Relaxed structures: Fm-3m HfO2(111) on C2/m MnPS3(001)

3 cells of HfO2(111) on 1 of MnPS3(001), with [11-2] along [1-10]; the film is strained by −2.3% and −2.3% in the plane and +3.0% along its normal. The learned potential PET-MAD placed the film on the substrate, for up to three pairs of terminations. DFT then relaxed up to 6 Å on each side of the interface, with the rest of the substrate held and the rest of the film rigid, and the same atoms of each slab alone.

The interface (21 Hf, 6 Mn, 42 O, 6 P and 18 S atoms), relaxed in r2SCAN+rVV10:
93
Lattice="3.0137 -5.2192 0 6.0274 0 0 0 0 51.84" pbc="T T F"
S 3.032 -3.523 6.708
S 6.046 -1.696 6.708
S 3.108 0 6.716
P 5.069 0 7.228
Mn 5.066 -3.475 8.325
Mn 2.052 -1.744 8.325
P 5.063 0 9.422
S 7.1 -3.523 9.942
S 4.086 -1.696 9.942
S 0.997 0 9.934
S 5.019 -3.523 13.204
S 2.006 -1.696 13.204
S 5.095 0 13.212
P 1.029 0 13.724
Mn 7.054 -3.475 14.822
Mn 4.04 -1.744 14.822
P 1.023 0 15.919
S 3.06 -3.523 16.439
S 6.074 -1.696 16.439
S 2.985 0 16.431
S 7.008 -3.519 19.698
S 3.994 -1.7 19.698
S 1.05 0 19.707
P 3.016 0 20.219
Mn 3.013 -3.476 21.318
Mn 6.026 -1.743 21.318
P 3.014 -0.001 22.418
S 5.044 -3.516 22.928
S 2.029 -1.705 22.928
S 4.982 0 22.926
O 7.033 -3.485 25.551
O 4.019 -1.748 25.551
O 1.004 -0.007 25.552
Hf 5.022 -3.485 26.374
Hf 2.008 -1.749 26.374
Hf 5.025 -0.007 26.375
O 3.014 -3.487 27.146
O 6.027 -1.747 27.146
O 3.014 -0.007 27.144
O 5.023 -3.487 28.557
O 2.009 -1.747 28.557
O 5.023 -0.008 28.558
Hf 3.013 -3.487 29.334
Hf 6.027 -1.748 29.334
Hf 3.013 -0.008 29.332
O 7.032 -3.487 30.106
O 4.018 -1.747 30.106
O 1.004 -0.008 30.106
O 3.013 -3.487 31.576
O 6.027 -1.747 31.576
O 3.013 -0.008 31.576
Hf 7.032 -3.487 32.345
Hf 4.018 -1.747 32.345
Hf 1.004 -0.007 32.345
O 5.022 -3.487 33.113
O 2.008 -1.747 33.113
O 5.022 -0.007 33.113
O 7.032 -3.487 34.572
O 4.018 -1.747 34.572
O 1.004 -0.008 34.572
Hf 5.022 -3.487 35.34
Hf 2.009 -1.747 35.34
Hf 5.022 -0.007 35.34
O 3.013 -3.487 36.108
O 6.027 -1.747 36.108
O 3.013 -0.007 36.108
O 5.022 -3.487 37.568
O 2.009 -1.747 37.568
O 5.022 -0.008 37.568
Hf 3.013 -3.487 38.336
Hf 6.027 -1.747 38.336
Hf 3.013 -0.007 38.336
O 7.031 -3.487 39.104
O 4.017 -1.747 39.104
O 1.004 -0.007 39.104
O 3.014 -3.488 40.573
O 6.027 -1.748 40.573
O 3.014 -0.009 40.573
Hf 7.029 -3.488 41.341
Hf 4.015 -1.748 41.341
Hf 1.001 -0.009 41.341
O 5.022 -3.488 42.117
O 2.008 -1.748 42.117
O 5.022 -0.009 42.117
O 7.032 -3.488 43.529
O 4.018 -1.748 43.529
O 1.004 -0.008 43.529
Hf 5.02 -3.49 44.297
Hf 2.006 -1.751 44.297
Hf 5.02 -0.011 44.297
O 3.014 -3.487 45.14
O 6.027 -1.747 45.14
O 3.014 -0.008 45.14

The strained slab of Fm-3m HfO2(111) alone (21 Hf and 42 O atoms), relaxed in r2SCAN+rVV10:
63
Lattice="3.0137 -5.2192 0 6.0274 0 0 0 0 33.6" pbc="T T F"
O 7.034 -3.487 6.996
O 4.018 -1.746 6.996
O 1.005 -0.008 6.996
Hf 5.022 -3.487 7.834
Hf 2.009 -1.748 7.832
Hf 5.022 -0.008 7.832
O 3.015 -3.487 8.604
O 6.027 -1.748 8.604
O 3.014 -0.007 8.604
O 5.023 -3.487 10.018
O 2.009 -1.747 10.017
O 5.022 -0.007 10.017
Hf 3.013 -3.487 10.794
Hf 6.027 -1.747 10.794
Hf 3.013 -0.008 10.794
O 7.032 -3.487 11.566
O 4.018 -1.747 11.566
O 1.004 -0.007 11.566
O 3.013 -3.486 13.037
O 6.026 -1.746 13.037
O 3.013 -0.007 13.037
Hf 7.031 -3.486 13.805
Hf 4.017 -1.746 13.805
Hf 1.004 -0.007 13.805
O 5.021 -3.486 14.573
O 2.008 -1.746 14.573
O 5.021 -0.007 14.573
O 7.031 -3.486 16.032
O 4.017 -1.746 16.032
O 1.004 -0.007 16.032
Hf 5.022 -3.486 16.8
Hf 2.008 -1.746 16.8
Hf 5.022 -0.007 16.8
O 3.012 -3.486 17.568
O 6.026 -1.746 17.568
O 3.012 -0.007 17.568
O 5.022 -3.486 19.028
O 2.008 -1.746 19.028
O 5.022 -0.007 19.028
Hf 3.013 -3.486 19.796
Hf 6.026 -1.746 19.796
Hf 3.013 -0.007 19.796
O 7.03 -3.486 20.564
O 4.017 -1.746 20.564
O 1.003 -0.007 20.564
O 3.013 -3.487 22.033
O 6.027 -1.748 22.033
O 3.013 -0.008 22.033
Hf 7.028 -3.487 22.801
Hf 4.014 -1.748 22.801
Hf 1.001 -0.008 22.801
O 5.021 -3.487 23.577
O 2.008 -1.748 23.577
O 5.021 -0.008 23.577
O 7.031 -3.487 24.989
O 4.017 -1.747 24.989
O 1.004 -0.007 24.989
Hf 5.019 -3.489 25.757
Hf 2.006 -1.75 25.757
Hf 5.019 -0.01 25.757
O 3.013 -3.486 26.6
O 6.027 -1.746 26.6
O 3.013 -0.007 26.6
